Relaxed crystal structures

Tc2H (P-3m1), relaxed in r2SCAN+rVV10:
{"group": "P-3m1", "cell": {"a": 2.797, "c": 4.431}, "sites": [["Tc", "2d", "1/3", "2/3", 0.2641], ["H", "1a", 0, 0, 0]]}

ZrH (P42/mmc), relaxed in r2SCAN+rVV10:
{"group": "P4_2/mmc", "cell": {"a": 3.238, "c": 4.965}, "sites": [["Zr", "2c", 0, 0.5, 0], ["H", "2e", 0, 0, 0.25]]}

ZrNiH (Cmcm), relaxed in r2SCAN+rVV10:
{"group": "Cmcm", "cell": {"a": 3.335, "b": 10.374, "c": 3.927}, "sites": [["Zr", "4c", 0, 0.1415, 0.25], ["Ni", "4c", 0, 0.4302, 0.25], ["H", "4c", 0, 0.7715, 0.25]]}

LaPtH (Cmcm), relaxed in r2SCAN+rVV10:
{"group": "Cmcm", "cell": {"a": 3.976, "b": 12.066, "c": 4.358}, "sites": [["La", "4c", 0, 0.1461, 0.25], ["Pt", "4c", 0, 0.4325, 0.25], ["H", "4c", 0, 0.7602, 0.25]]}

LaPtH (P-6m2), relaxed in r2SCAN+rVV10:
{"group": "P-6m2", "cell": {"a": 4.053, "c": 3.957}, "sites": [["La", "1a", 0, 0, 0], ["Pt", "1d", "1/3", "2/3", 0.5], ["H", "1e", "2/3", "1/3", 0]]}

LaRhH (Cmcm), relaxed in r2SCAN+rVV10:
{"group": "Cmcm", "cell": {"a": 4.177, "b": 11.67, "c": 4.31}, "sites": [["La", "4c", 0, 0.1441, 0.25], ["Rh", "4c", 0, 0.4517, 0.25], ["H", "4c", 0, 0.7543, 0.25]]}

LaRhH (Cmcm), relaxed in r2SCAN+rVV10:
{"group": "Cmcm", "cell": {"a": 3.697, "b": 10.489, "c": 5.067}, "sites": [["La", "4c", 0, 0.1407, 0.25], ["Rh", "4c", 0, 0.4055, 0.25], ["H", "4c", 0, 0.894, 0.25]]}

La2RhPtH (Amm2), relaxed in r2SCAN+rVV10:
{"group": "Amm2", "cell": {"a": 4.876, "b": 3.803, "c": 10.636}, "sites": [["La", "2a", 0, 0, 0.14], ["La", "2b", 0.5, 0, 0.8638], ["Rh", "2a", 0, 0, 0.4026], ["Pt", "2b", 0.5, 0, 0.5856], ["H", "2a", 0, 0, 0.8953]]}

La2Pt2H (Amm2), relaxed in r2SCAN+rVV10:
{"group": "Amm2", "cell": {"a": 4.828, "b": 3.878, "c": 10.915}, "sites": [["La", "2a", 0, 0, 0.14], ["La", "2b", 0.5, 0, 0.8685], ["Pt", "2a", 0, 0, 0.4147], ["Pt", "2b", 0.5, 0, 0.5954], ["H", "2a", 0, 0, 0.9022]]}

La2Pt2H (Amm2), relaxed in r2SCAN+rVV10:
{"group": "Amm2", "cell": {"a": 4.429, "b": 4.001, "c": 11.425}, "sites": [["La", "2a", 0, 0, 0.142], ["La", "2b", 0.5, 0, 0.8586], ["Pt", "2a", 0, 0, 0.4207], ["Pt", "2b", 0.5, 0, 0.5819], ["H", "2a", 0, 0, 0.7675]]}
